Relaxed structures: amorphous SiO2/HfO2 with an oxide layer of 50% Tb and 50% Tl

Each slab has the added oxide between SiO2 below and HfO2 above. Learned potentials melted, quenched and relaxed it. DFT then relaxed only its middle, for up to 12 steps.

A slab (Hf24O104Si24Tb4Tl4), relaxed in r2SCAN:
160
Lattice="10.5 0 0 0 10.5 0 0 0 29" pbc="T T F"
O 8.869 8.301 5.162
O 10.175 5.834 5.283
O 0.759 0.532 5.42
O 6.502 7.397 5.409
O 6.655 10.052 5.412
O 6.299 2.237 5.549
O 0.396 3.266 5.465
O 8.28 4 5.564
O 0.887 8.255 5.724
Si 7.415 8.677 5.807
Si 10.03 7.358 5.85
Si 9.808 4.388 5.958
O 5.803 4.938 5.961
Si 6.811 3.659 6.155
Si 0.844 1.93 6.27
Si 6.358 0.833 6.393
Si 0.954 9.727 6.405
Si 6.037 6.415 6.605
O 2.39 1.992 6.833
O 4.859 0.7 7.109
O 2.43 9.941 7.073
O 4.779 7.23 7.246
O 7.738 0.859 7.292
O 9.678 7.114 7.413
O 7.6 8.695 7.449
O 10.159 9.803 7.427
Si 3.263 0.778 7.544
O 10.222 1.77 7.47
O 9.866 4.404 7.573
O 6.827 3.411 7.752
O 7.197 6.24 7.763
Si 9.21 0.554 7.939
Si 8.287 7.394 8.182
O 2.878 5.903 8.314
O 4.265 3.652 8.571
Si 3.914 7.117 8.59
Si 5.77 3.131 8.936
O 1.546 3.895 9.047
O 3.067 8.462 9.003
O 3.057 1.147 9.087
Si 10.467 4.282 9.066
Si 3.022 4.519 9.195
O 9.223 0.293 9.537
O 5.56 1.611 9.578
O 8.478 7.499 9.78
O 9.732 3.138 9.926
O 4.817 6.848 9.922
O 10.171 5.615 9.957
O 6.467 3.951 10.076
Si 4.139 1.199 10.288
Si 2.7 9.146 10.441
O 1.183 9.731 10.508
O 3.42 4.634 10.782
Si 10.162 10.356 10.836
Si 9.075 6.408 10.865
O 3.894 10.218 10.872
O 7.725 5.533 11.353
O 3.844 2.225 11.496
Si 9.763 2.771 11.507
Si 7.084 4.024 11.547
Si 4.589 7.384 11.472
O 3.056 8.005 11.546
O 10.446 1.295 11.596
O 9.301 9.478 11.821
O 8.154 2.848 11.879
O 5.884 8.249 11.89
Tl 7.039 10.432 11.851
Si 4.094 3.785 12.022
O 9.607 6.82 12.313
O 5.707 3.892 12.409
O 0.122 3.653 12.533
O 4.611 6.252 12.63
Tb 6.851 6.742 13.284
O 3.3 3.897 13.413
Tl 1.798 1.879 13.605
Tl 0.391 8.795 13.836
O 7.971 4.874 13.865
Tb 10.268 5.336 13.91
Tb 3.625 5.758 14.52
O 1.596 6.304 14.464
O 5.782 6.022 15.124
O 8.096 7.296 15.106
Tl 7.483 1.325 15.379
Hf 7.526 5.174 15.755
O 9.15 9.594 15.808
O 9.571 4.738 16.037
Si 7.881 8.614 16.028
O 6.447 9.392 15.985
O 6.675 3.599 16.582
O 7.889 8.219 17.645
O 1.117 0.545 17.941
O 7.696 0.494 17.901
O 1.016 3.277 17.91
O 7.811 5.519 17.936
O 1.107 8.447 17.896
O 4.3 8.427 17.898
O 4.38 0.425 17.95
O 4.22 3.181 17.994
Hf 9.897 4.576 18.012
O 4.289 5.679 17.965
O 1.048 5.765 18.016
Tb 9.775 9.709 17.996
Hf 6.018 9.627 18.087
Hf 5.896 4.37 18.26
Hf 2.674 9.627 18.388
Hf 2.63 4.386 18.503
O 9.336 2.894 19.033
Hf 0.843 1.826 19.411
Hf 7.921 6.986 19.439
Hf 7.865 1.608 19.532
Hf 4.368 1.751 19.479
O 6.244 2.879 19.523
Hf 0.901 7.148 19.495
Hf 4.407 7.085 19.479
O 9.6 8.142 19.601
O 6.21 8.179 19.552
O 6.076 0.362 19.932
O 9.663 0.51 19.933
O 2.589 2.927 19.879
O 9.659 5.629 19.859
O 6.103 5.669 19.93
O 2.68 8.228 19.865
O 2.668 0.429 19.965
O 2.672 5.703 20.015
O 0.883 1.576 21.607
O 4.387 1.571 21.606
O 7.891 1.575 21.61
O 0.887 6.827 21.619
O 4.389 6.822 21.615
O 7.894 6.824 21.614
O 0.89 4.299 21.814
O 4.386 4.295 21.804
O 7.891 4.298 21.809
O 0.891 9.546 21.806
O 4.392 9.544 21.8
O 7.895 9.547 21.804
Hf 2.641 0.162 22.086
Hf 6.143 0.162 22.089
Hf 9.642 0.166 22.092
Hf 2.639 5.413 22.102
Hf 6.139 5.413 22.095
Hf 9.641 5.416 22.103
Hf 0.888 2.824 23.196
Hf 4.387 2.824 23.192
Hf 7.889 2.827 23.196
Hf 0.891 8.08 23.201
Hf 4.392 8.078 23.196
Hf 7.893 8.078 23.197
O 2.637 1.531 23.557
O 6.138 1.531 23.562
O 9.639 1.533 23.567
O 2.641 3.973 23.629
O 6.136 3.973 23.619
O 9.638 3.975 23.628
O 2.641 6.785 23.573
O 6.144 6.782 23.567
O 9.64 6.786 23.576
O 2.644 9.227 23.62
O 6.142 9.225 23.618
O 9.642 9.229 23.624

A slab (Hf24O104Si24Tb4Tl4), relaxed in r2SCAN:
160
Lattice="10.5 0 0 0 10.5 0 0 0 29" pbc="T T F"
O 4.819 0.511 5.22
O 2.461 5.691 5.384
O 5.513 8.206 5.372
O 2.208 0.648 5.548
O 7.657 6.452 5.525
O 1.726 8.403 5.487
O 7.354 10.024 5.488
O 10.147 10.12 5.46
O 3.628 3.132 5.574
O 5.112 5.533 5.561
O 10.402 6.494 5.754
Si 5.764 9.775 5.816
Si 3.611 1.467 5.897
Si 3.704 4.766 5.987
Si 6.106 6.777 5.964
Si 1.471 6.856 6.022
Si 1.202 9.896 5.967
Si 8.765 9.824 6.305
Si 8.962 6.721 6.496
O 8.879 8.307 6.901
O 5.441 9.821 7.423
O 8.666 0.412 7.494
O 3.866 1.414 7.497
O 8.414 3.063 7.642
O 3.632 4.993 7.607
O 1.766 6.825 7.631
O 6.324 6.992 7.569
O 1.096 9.805 7.571
O 8.94 5.704 7.776
Si 5.03 0.634 8.314
Si 7.987 1.631 8.291
O 6.371 1.542 8.364
Si 3.048 6.274 8.452
Si 8.961 4.293 8.572
O 4.09 7.516 8.65
O 0.04 3.918 8.933
Si 5.657 7.016 9.024
Si 0.654 10.126 9.179
O 0.64 1.272 9.345
O 5.596 5.454 9.605
O 4.637 0.299 9.818
O 8.534 1.622 9.832
Si 0.631 2.782 9.897
O 8.11 4.608 9.872
O 9.618 9.774 9.945
O 2.747 5.705 9.964
O 6.637 7.788 10.002
O 2.212 3.105 10.085
O 1.704 9.462 10.164
Si 6.668 4.713 10.58
Si 8.664 0.334 10.827
O 6.295 3.18 10.926
Si 2.719 4.388 10.928
O 7.097 10.32 10.998
Si 5.491 0.016 11.165
O 10.415 3.134 11.321
Tb 8.137 7.339 11.474
O 3.999 3.837 11.702
O 9.869 5.936 11.682
O 4.794 9.165 11.716
Tl 2.152 0.487 11.942
O 6.913 5.538 11.936
Tl 1.875 7.554 12.008
Si 5.26 2.909 12.135
Si 0.055 4.567 12.149
O 1.689 4.824 12.102
O 5.091 1.278 12.151
O 9.197 0.513 12.345
Si 5.257 8.302 13.026
O 6.841 7.939 13.077
O 4.449 6.954 13.309
O 5.674 3.463 13.574
O 10.234 4.147 13.658
Tb 6.151 5.687 14.139
O 4.989 9.414 14.188
Hf 8.989 0.408 14.424
O 9.377 9.04 14.61
O 8.344 2.673 14.763
Si 9.168 4.083 14.888
O 8.288 5.468 14.904
O 7.045 0.203 15.2
Tl 2.022 2.767 15.365
Si 5.973 9.473 15.47
Tb 6.2 2.55 15.57
O 10.444 0.974 15.66
O 6.631 8.007 15.856
Tl 2.452 8.253 16.007
O 5.56 4.644 16.06
O 10.135 4.008 16.177
Tb 8.82 7.654 16.23
O 4.665 1.634 16.701
O 4.921 9.554 16.707
Hf 0.215 0.627 17.619
O 1.821 5.852 17.608
O 9.578 9.471 17.609
O 1.882 10.034 17.587
O 1.241 2.64 17.825
O 6.765 2.858 17.801
O 9.654 6.328 17.784
Hf 0.243 4.66 17.941
O 7.049 6.328 17.854
O 7.016 9.753 17.977
Hf 5.639 4.734 18.058
Hf 5.808 8.04 18.056
Hf 5.361 0.615 18.223
O 4.467 6.538 18.301
O 9.221 1.171 18.998
O 3.904 4.124 18.953
O 4.523 9.278 19.061
O 9.245 4.29 19.305
Hf 2.762 6.082 19.292
O 3.841 1.167 19.374
Hf 2.536 2.67 19.39
Hf 7.935 2.708 19.433
Hf 8.349 6.301 19.447
Hf 8.394 9.687 19.403
Hf 2.658 9.787 19.43
O 1.445 4.493 19.843
O 1.947 7.91 19.771
O 9.304 7.987 19.828
O 1.345 0.898 19.86
O 6.706 1.028 19.879
O 6.712 4.507 19.862
O 6.78 7.931 19.855
O 2.645 2.712 21.512
O 7.898 2.712 21.53
O 2.641 6.21 21.511
O 7.893 6.215 21.529
O 2.647 9.725 21.513
O 7.902 9.722 21.53
O 0.116 2.712 21.716
O 5.372 2.714 21.722
O 0.113 6.211 21.713
O 5.367 6.216 21.716
O 0.119 9.714 21.718
O 5.373 9.717 21.721
Hf 1.233 0.964 21.998
Hf 6.487 0.965 22.015
Hf 1.229 4.462 21.996
Hf 6.483 4.465 22.012
Hf 1.228 7.963 21.994
Hf 6.482 7.965 22.013
Hf 3.892 2.713 23.103
Hf 9.15 2.709 23.113
Hf 3.891 6.213 23.1
Hf 9.147 6.21 23.112
Hf 3.895 9.717 23.101
Hf 9.152 9.712 23.113
O 2.602 0.969 23.474
O 5.042 0.964 23.535
O 7.856 0.964 23.491
O 10.299 0.961 23.533
O 2.598 4.465 23.469
O 5.038 4.467 23.53
O 7.852 4.463 23.486
O 10.295 4.461 23.53
O 2.599 7.966 23.463
O 5.037 7.964 23.532
O 7.853 7.964 23.486
O 10.295 7.958 23.528

A slab (Hf24O104Si24Tb4Tl4), relaxed in r2SCAN:
160
Lattice="10.5 0 0 0 10.5 0 0 0 29" pbc="T T F"
O 3.032 5.545 5.188
O 1.016 7.548 5.222
O 3.666 2.724 5.264
O 10.329 9.98 5.413
O 8.821 7.913 5.489
O 4.324 0.111 5.649
O 6.169 8.656 5.613
O 1.853 0.997 5.796
O 9.912 2.078 5.909
O 6.963 6.157 5.853
Si 2.386 6.914 5.87
O 3.54 8.05 5.85
Si 10.304 8.427 5.891
Si 3.625 4.202 5.954
Si 3.38 1.358 6.116
Si 0.332 0.782 6.231
Si 7.364 7.682 6.156
Si 4.714 9.126 6.194
O 7.902 3.769 6.341
O 5.187 4.408 6.322
O 10.488 4.592 6.633
Si 6.7 4.818 6.699
Si 9.413 3.357 6.777
O 2.556 3.998 7.178
O 1.871 6.428 7.353
O 10.494 8.426 7.521
Si 1.29 4.928 7.589
O 3.558 1.579 7.723
O 0.295 0.471 7.835
O 7.48 7.823 7.756
O 4.841 9.188 7.795
O 9.469 2.91 8.337
O 6.757 5.049 8.31
Si 10.331 9.633 8.611
O 4.723 3.605 8.937
O 8.756 9.831 8.892
Si 4.31 2.037 9.058
O 0.843 4.618 9.093
O 5.534 0.948 9.178
Si 7.825 8.515 9.182
Si 5.191 9.841 9.205
Si 10.136 3.644 9.646
Si 5.867 4.578 9.593
O 6.441 9.084 9.847
O 0.746 9.231 9.883
O 3.824 9.611 10.067
O 3.367 1.692 10.349
O 8.526 7.655 10.299
O 9.115 4.614 10.448
O 5.332 5.858 10.477
O 0.345 2.662 10.73
O 6.573 3.59 10.679
Tl 2.199 6.381 10.699
Si 3.376 0.267 11.114
Si 0.661 9.469 11.492
O 9.765 10.152 11.824
O 2.009 10.341 11.85
Si 9.183 4.891 12.076
Si 5.304 6.274 12.1
O 4.543 0.134 12.241
Si 1.065 3.192 12.18
O 2.586 3.648 12.178
Si 6.642 3.621 12.296
Tb 8.201 8.313 12.333
O 0.794 8.062 12.367
O 0.215 4.598 12.482
O 6.042 7.643 12.544
O 8.248 3.574 12.674
O 8.572 6.202 12.654
O 3.813 6.599 12.661
O 5.867 4.918 12.851
O 7.154 10.423 12.893
O 6.044 2.288 12.96
Si 5.779 0.697 13.172
Tb 9.107 1.297 13.153
O 0.603 2.114 13.278
Tb 4.227 8.55 13.805
Si 0.625 7.939 14.072
Tl 2.931 4.695 14.245
O 9.78 8.895 14.182
O 5.101 0.427 14.6
O 2.133 8.35 14.625
O 0.215 6.523 14.745
O 9.012 0.933 15.205
Tl 1.951 0.999 15.568
O 4.79 7.826 15.731
Hf 8.886 9.597 15.965
O 6.893 9.897 16.065
O 8.045 7.661 16.267
O 4.362 2.57 16.408
Hf 5.841 1.152 16.488
Hf 9.771 6.553 16.596
O 0.148 8.457 16.635
Tl 9.853 3.023 16.843
Tb 2.851 7.282 16.936
Hf 6.09 8.373 17.154
O 1.15 5.745 17.38
O 8.608 5.144 17.478
O 4.921 10.352 17.598
O 4.245 5.481 17.662
O 7.226 1.67 17.805
O 1.144 0.183 17.901
Hf 3.695 3.558 17.984
O 8.842 9.895 17.968
O 1.927 2.866 18.433
O 4.413 7.966 18.399
Hf 0.232 9.011 18.59
O 6.752 7.181 18.709
O 9.723 7.181 18.774
O 1.806 7.781 18.95
O 9.768 2.142 19.167
O 4.746 2.453 19.156
Hf 8.284 0.809 19.29
Hf 8.206 5.816 19.299
Hf 1.131 5.933 19.403
Hf 4.909 6.31 19.421
Hf 4.694 0.563 19.517
Hf 1.11 1.377 19.477
O 6.421 5 19.947
O 3.009 5.172 19.885
O 2.856 0.069 19.987
O 9.975 4.946 20.004
O 6.524 10.344 19.974
O 10.091 10.255 20.058
O 1.212 1.029 21.61
O 4.719 1.031 21.605
O 8.222 1.025 21.614
O 1.209 6.276 21.611
O 4.718 6.276 21.607
O 8.214 6.275 21.61
O 8.213 3.747 21.8
O 1.213 3.751 21.799
O 4.716 3.754 21.8
O 1.217 9.004 21.802
O 4.721 9.006 21.79
O 8.223 9.001 21.802
Hf 2.963 4.872 22.092
Hf 6.467 4.872 22.094
Hf 9.962 4.87 22.092
Hf 2.97 10.123 22.088
Hf 6.473 10.123 22.089
Hf 9.97 10.124 22.1
Hf 1.215 2.287 23.191
Hf 4.717 2.288 23.189
Hf 8.215 2.287 23.195
Hf 1.214 7.538 23.191
Hf 4.717 7.541 23.184
Hf 8.216 7.536 23.192
O 2.971 0.999 23.556
O 6.467 1 23.558
O 9.97 0.998 23.571
O 2.964 3.44 23.619
O 6.465 3.441 23.624
O 9.963 3.439 23.62
O 6.467 6.25 23.563
O 9.964 6.247 23.563
O 2.965 6.251 23.557
O 2.97 8.69 23.613
O 6.465 8.691 23.614
O 9.967 8.688 23.627

A slab (Hf24O104Si24Tb4Tl4), relaxed in r2SCAN:
160
Lattice="10.5 0 0 0 10.5 0 0 0 29" pbc="T T F"
O 9.19 0.723 5.084
O 6.332 1.3 5.063
O 3.861 0.31 5.226
O 1.359 10.039 5.31
O 3.289 8.157 5.49
O 3.444 5.372 5.643
Si 7.74 1.018 5.837
Si 4.929 1.329 5.917
Si 2.856 9.693 5.872
Si 10.483 0.13 5.955
O 4.402 2.863 5.997
Si 3.821 6.833 6.269
O 5.456 6.79 6.286
O 1.947 3.514 6.642
Si 3.469 4.04 6.592
O 7.414 4.981 6.556
O 7.447 10.14 6.619
O 8.003 7.577 6.652
O 0.426 1.409 6.825
O 7.867 2.301 6.824
O 9.841 3.925 6.79
O 9.927 9.384 6.828
Si 6.879 6.454 6.981
Si 0.567 2.962 7.216
Si 8.284 3.799 7.252
Si 8.409 9.022 7.257
O 5.157 0.792 7.45
O 3.045 9.826 7.503
O 3.082 6.84 7.747
O 3.98 4.497 8.097
O 5.314 8.679 8.27
Si 4.472 10.071 8.276
O 6.716 6.516 8.6
O 0.556 2.949 8.834
O 8.104 3.951 8.844
O 8.279 9.181 8.849
Si 3.449 5.809 8.925
O 7.45 1.306 9.222
O 9.932 0.578 9.433
O 2.028 0.922 9.364
Si 5.756 7.548 9.399
Si 8.431 0.095 9.723
Si 0.615 1.627 9.818
Si 7.423 2.83 9.82
O 4.402 10.478 9.816
O 2.206 5.487 9.917
O 4.516 6.58 9.86
O 5.854 3.209 10.093
Si 3.102 0.622 10.493
O 6.361 8.186 10.743
O 3.624 2.014 11.194
O 8.141 2.715 11.295
O 8.11 0.088 11.353
O 0.703 1.772 11.389
Si 5.075 2.728 11.427
Si 1.8 5.559 11.465
O 2.594 10.079 11.61
O 0.904 6.843 11.982
Si 7.633 1.437 12.24
O 5.99 1.648 12.211
O 1.43 4.231 12.193
O 4.626 4.028 12.279
Si 6.116 8.037 12.365
O 3.088 6.2 12.466
O 5.749 6.437 12.554
O 4.747 8.879 12.704
Si 4.54 5.493 12.967
Si 3.341 9.59 12.971
Tb 1.941 2.303 13.079
O 7.296 8.437 13.325
Si 1.746 7.046 13.407
Tl 9.45 9.5 13.515
O 2.339 8.512 13.669
O 8.089 1.349 13.759
O 3.44 0.428 13.851
Tl 9.733 4.439 13.897
O 0.389 2.284 14.435
O 4.335 5.346 14.518
O 1.149 6.304 14.637
O 5.83 2.739 15.55
O 3.04 2.783 15.602
Tb 4.37 0.95 15.754
Tl 7.538 7.067 15.753
Tb 7.921 1.889 15.984
Hf 4.543 4.094 16.05
Tb 0.904 1.983 16.459
O 9.478 3.539 16.528
O 9.576 0.459 16.668
O 6.297 0.344 16.826
O 5.742 5.59 16.816
O 2.577 0.38 16.881
Tl 2.197 5.844 16.957
O 4.605 3.597 18.148
O 0.3 6.087 18.167
O 7.606 3.284 18.275
O 0.966 3.391 18.252
Hf 9.623 4.463 18.288
O 7.877 8.647 18.26
O 0.882 8.711 18.297
Hf 9.632 9.871 18.346
O 8.063 5.86 18.439
O 4.377 9.163 18.483
Hf 6.288 4.915 18.56
Hf 2.407 10.059 18.668
Hf 6.331 10.051 18.661
O 0.566 0.688 19.027
O 8.194 0.555 19.195
O 2.905 1.283 19.629
O 2.719 6.586 19.613
O 5.814 1.24 19.695
O 5.915 6.473 19.776
Hf 0.77 7.271 19.845
Hf 1.101 2.417 19.938
Hf 4.319 2.659 19.907
Hf 7.991 7.371 19.945
Hf 7.652 2.269 19.973
Hf 4.281 7.72 19.983
O 9.591 3.269 20.162
O 9.606 8.81 20.29
O 6.121 3.726 20.424
O 9.616 6.259 20.416
O 6.207 8.915 20.431
O 2.634 3.678 20.476
O 2.608 9.003 20.463
O 0.87 2.489 22.057
O 4.366 2.49 22.059
O 7.869 2.489 22.058
O 0.87 7.74 22.061
O 4.367 7.739 22.062
O 7.866 7.741 22.062
O 0.867 5.011 22.25
O 4.368 5.011 22.254
O 7.868 5.011 22.253
O 0.868 10.261 22.252
O 4.371 10.264 22.251
O 7.867 10.261 22.255
Hf 2.617 3.893 22.543
Hf 6.117 3.894 22.543
Hf 9.618 3.893 22.542
Hf 2.619 9.144 22.545
Hf 6.117 9.142 22.548
Hf 9.618 9.143 22.547
Hf 0.869 1.228 23.639
Hf 4.369 1.228 23.64
Hf 7.869 1.227 23.641
Hf 0.868 6.477 23.64
Hf 4.367 6.477 23.643
Hf 7.868 6.477 23.641
O 2.617 2.517 24.015
O 6.119 2.511 24.01
O 9.618 2.513 24.011
O 2.618 7.768 24.018
O 6.115 7.763 24.017
O 9.618 7.764 24.015
O 2.619 0.078 24.068
O 6.117 0.071 24.077
O 9.619 0.074 24.073
O 2.615 5.326 24.069
O 6.119 5.322 24.072
O 9.618 5.324 24.07

A slab (Hf24O104Si24Tb4Tl4), relaxed in r2SCAN:
160
Lattice="10.5 0 0 0 10.5 0 0 0 29" pbc="T T F"
O 3.067 4.83 5.278
O 4.667 7.1 5.346
O 5.625 4.54 5.398
O 2.52 8.545 5.473
O 5.421 1.825 5.659
O 1.335 2.779 5.688
O 0.708 10.421 5.73
Si 4.436 5.567 5.792
O 0.04 7.7 5.808
O 4.965 9.688 5.791
O 9.241 5.176 5.918
Si 4.02 8.399 6.082
O 3.071 0.876 6.179
O 7.597 3.036 6.157
Si 1.106 8.886 6.19
Si 1.522 1.25 6.293
Si 5.995 3.208 6.263
Si 2.011 4.146 6.32
Si 4.64 0.647 6.424
Si 10.241 6.297 6.586
O 1.077 5.396 6.774
Si 8.636 4.002 6.888
O 4.352 5.691 7.413
O 9.753 3.099 7.629
O 2.792 3.655 7.673
O 3.855 8.33 7.712
O 1.115 1.322 7.838
O 5.402 3.393 7.787
O 1.316 8.785 7.817
O 5.012 0.699 8.008
O 7.817 4.798 8.044
O 9.558 6.74 8.005
Si 4.153 4.334 8.272
Si 10.461 2.067 8.646
Si 2.661 8.774 8.734
Si 8.626 5.834 8.974
O 5.897 8.828 9.171
Si 5.039 10.22 9.332
O 9.442 1.1 9.418
O 3.433 9.971 9.555
O 0.738 2.995 9.726
O 7.491 6.782 9.658
O 4.077 4.316 9.858
O 2.151 7.801 9.912
Tl 6.725 2.933 10.111
O 9.48 5.157 10.138
Si 6.329 7.7 10.252
O 5.805 0.303 10.676
O 5.082 6.832 10.794
Si 9.299 1.238 11.071
Si 1.014 2.78 11.305
Si 3.893 3.826 11.428
O 8.427 10.428 11.442
O 8.545 2.541 11.529
Si 1.684 7.74 11.461
O 2.607 2.823 11.558
O 0.791 6.42 11.606
O 6.846 8.491 11.617
O 0.336 1.336 11.664
Si 10.074 5.348 11.652
Si 6.877 10.151 11.785
O 0.784 8.976 12.014
O 5.153 3.123 12.078
O 0.331 3.99 12.137
O 3.548 5.208 12.22
Si 4.287 6.651 12.224
O 3.062 7.713 12.332
O 8.923 5.811 12.652
O 6.497 0.033 13.284
O 5.311 6.808 13.45
Tl 7.416 3.188 13.645
Si 0.289 9.166 13.559
Tb 7.689 7.248 13.68
O 9.196 8.939 13.845
O 0.837 10.488 14.347
Tl 3.731 2.496 14.36
O 1.014 8.101 14.584
Tl 0.958 5.566 14.898
O 3.98 10.305 14.937
O 6.959 5.502 15.208
Hf 5.914 10.394 15.214
O 6.625 8.44 15.426
O 5.9 1.917 15.575
Hf 2.21 9.624 15.637
O 9.133 6.673 15.675
Tb 5.164 6.825 15.699
O 3.312 7.929 16.106
O 9.017 3.953 16.183
Si 8.262 5.397 16.169
Tb 9.535 8.848 16.179
O 1.795 0.512 17.048
O 6.806 0.099 17.1
O 9.461 0.461 17.076
O 0.977 8.566 17.2
Hf 9.663 2.412 17.383
O 4.199 3.269 17.431
Hf 5.848 2.011 17.594
O 1.046 3.05 17.581
O 1.061 5.794 17.566
O 4.26 6.045 17.603
O 4.342 0.636 17.727
O 7.716 5.675 17.72
Hf 2.494 7.165 17.822
Hf 2.737 2 18.047
O 7.801 2.35 18.189
O 8.869 8.744 18.408
Hf 7.896 0.038 18.816
Tb 0.865 9.984 18.942
O 2.951 8.72 19.014
O 9.672 3.6 19.14
Hf 0.965 4.598 19.122
Hf 4.318 4.714 19.107
O 6.283 8.753 19.142
O 5.93 3.496 19.206
Hf 7.727 7.286 19.168
Hf 7.776 4.252 19.322
Hf 4.57 9.849 19.265
O 2.666 3.53 19.469
O 6.108 0.831 19.632
O 9.616 0.783 19.637
O 2.611 0.793 19.669
O 2.585 6.049 19.657
O 6.222 5.982 19.717
O 9.322 6.145 19.719
O 0.842 4.818 21.297
O 4.339 4.816 21.299
O 7.839 4.817 21.297
O 0.841 10.068 21.296
O 4.34 10.066 21.297
O 7.841 10.067 21.294
O 0.842 2.095 21.49
O 4.342 2.094 21.491
O 7.841 2.094 21.49
O 0.842 7.344 21.491
O 4.341 7.343 21.494
O 7.842 7.343 21.49
Hf 2.591 0.981 21.781
Hf 6.091 0.981 21.78
Hf 9.592 0.982 21.779
Hf 2.59 6.23 21.783
Hf 6.091 6.23 21.782
Hf 9.592 6.231 21.781
Hf 0.842 3.566 22.88
Hf 4.342 3.566 22.881
Hf 7.841 3.566 22.881
Hf 0.842 8.818 22.881
Hf 4.342 8.816 22.881
Hf 7.842 8.816 22.878
O 2.592 2.419 23.305
O 6.091 2.421 23.305
O 9.591 2.419 23.304
O 2.588 4.861 23.257
O 6.091 4.862 23.256
O 9.591 4.86 23.254
O 2.591 7.67 23.306
O 6.093 7.671 23.304
O 9.591 7.67 23.305
O 2.589 10.111 23.254
O 6.092 10.112 23.253
O 9.59 10.11 23.251

A slab (Hf24O104Si24Tb4Tl4), relaxed in r2SCAN:
160
Lattice="10.5 0 0 0 10.5 0 0 0 29" pbc="T T F"
O 4.816 9.271 5.11
O 5.303 1.534 5.237
O 2.946 6.941 5.333
O 7.318 10.379 5.321
O 1.127 8.597 5.424
O 5.71 4.229 5.537
Si 5.718 0.02 5.684
O 1.994 0.681 5.754
O 5.503 6.865 5.818
Si 4.252 7.87 5.826
O 0.053 6.23 5.901
O 7.854 5.862 6.036
Si 1.434 7.113 6.019
O 9.991 10.393 6.027
Si 5.011 2.874 6.119
O 3.381 3.003 6.084
O 0.699 2.908 6.194
Si 8.499 0.38 6.333
O 8.59 2.023 6.311
Si 6.28 5.552 6.325
Si 1.025 9.971 6.253
Si 2.096 2.129 6.51
Si 9.253 5.872 6.868
Si 9.8 2.844 7.041
O 5.594 0.103 7.307
O 3.852 8.416 7.293
O 9.397 4.352 7.407
O 1.685 7.072 7.639
O 5.571 2.79 7.663
O 1.512 9.627 7.783
O 8.112 10.235 7.777
O 6.005 5.307 7.926
O 2.183 1.842 8.114
O 9.069 6.907 8.132
Si 2.499 8.381 8.175
O 10.091 1.973 8.377
Si 6.66 10.375 8.489
Si 5.738 3.947 8.802
O 6.2 8.93 9.143
Si 0.979 1.902 9.184
O 7.076 3.464 9.629
O 6.848 0.843 9.732
Si 9.381 7.142 9.695
O 2.616 8.413 9.812
O 0.052 8.242 9.851
O 0.886 0.556 10.033
O 4.769 4.507 9.99
O 0.99 3.147 10.219
O 9.917 5.846 10.512
O 8.088 7.686 10.451
Si 6.588 8.236 10.556
Si 1.331 8.299 10.838
O 5.665 6.968 10.959
Si 7.413 0.462 11.216
Si 7.437 3.348 11.216
O 9.012 0.141 11.278
Si 5.239 5.392 11.339
Si 0.116 0.336 11.435
O 9.045 3.44 11.411
Si 0.134 3.191 11.611
O 6.653 9.545 11.621
O 1.447 6.949 11.759
O 7.06 1.89 11.925
O 6.621 4.596 11.884
O 0.96 9.508 11.905
Si 0.096 5.988 12.003
O 0.344 1.715 12.298
O 0.727 4.49 12.405
O 4.11 5.42 12.426
O 9.738 6.544 13.179
Tl 4.113 9.086 13.275
Tb 2.658 5.599 14.046
Tl 8.017 5.601 14.406
Tl 1.243 10.36 14.723
O 9.359 0.471 15.207
O 8.587 3.095 15.179
O 3.348 3.944 15.205
O 4.161 10.26 15.231
O 3.968 6.784 15.304
O 0.663 2.387 15.596
Si 9.593 1.965 15.738
O 1.193 5.392 15.885
O 5.858 3.794 15.997
O 1.435 8.336 16.171
Tb 4.949 1.608 16.271
Tl 8.273 9.241 16.39
Hf 1.921 3.563 16.582
Hf 4.809 5.379 16.558
Tb 3.862 8.758 16.821
Hf 0.726 6.879 17.125
Tb 7.736 3.706 17.151
O 3.122 1.986 17.31
O 9.27 2.055 17.388
O 5.442 7.153 17.444
O 5.593 10.207 17.393
O 9.421 5.142 17.474
O 3.255 4.937 17.637
O 6.119 2.107 18.238
O 2.194 7.114 18.516
O 9.764 7.342 18.529
O 6.032 4.894 18.552
O 2.551 10.136 18.562
O 9.34 10.225 18.613
O 1.426 3.433 18.654
Hf 2.575 1.625 19.249
Hf 5.923 10.322 19.304
Hf 9.356 1.585 19.35
Hf 9.353 5.29 19.407
Hf 5.899 7.021 19.4
O 8.319 3.506 19.463
Hf 2.585 4.983 19.509
O 4.592 8.699 19.543
O 7.178 8.702 19.5
Hf 5.853 3.264 19.75
O 3.866 3.396 19.805
Hf 2.468 8.617 19.83
Hf 9.294 8.705 19.827
O 4.337 0.884 20.128
O 0.712 1.231 20.072
O 7.738 6.213 20.137
O 7.582 0.888 20.156
O 0.708 5.61 20.153
O 4.179 6.116 20.173
O 0.662 8.964 20.406
O 2.448 2.23 21.738
O 5.944 2.226 21.739
O 9.448 2.225 21.744
O 2.45 7.48 21.746
O 5.946 7.476 21.748
O 9.445 7.476 21.748
O 9.449 4.949 21.939
O 2.443 4.953 21.94
O 5.944 4.952 21.94
O 2.444 10.204 21.943
O 5.947 10.199 21.938
O 9.445 10.2 21.935
Hf 0.694 0.816 22.225
Hf 4.197 0.814 22.226
Hf 7.695 0.815 22.225
Hf 0.696 6.064 22.233
Hf 4.194 6.066 22.233
Hf 7.697 6.066 22.23
Hf 2.445 3.477 23.325
Hf 5.944 3.478 23.323
Hf 9.446 3.479 23.326
Hf 2.445 8.73 23.33
Hf 5.947 8.728 23.33
Hf 9.446 8.732 23.327
O 0.703 2.184 23.698
O 4.197 2.184 23.697
O 7.689 2.187 23.695
O 0.702 7.436 23.702
O 4.196 7.433 23.707
O 7.697 7.436 23.703
O 0.694 4.624 23.758
O 4.191 4.624 23.754
O 7.697 4.626 23.75
O 0.691 9.877 23.752
O 4.197 9.873 23.751
O 7.696 9.877 23.751
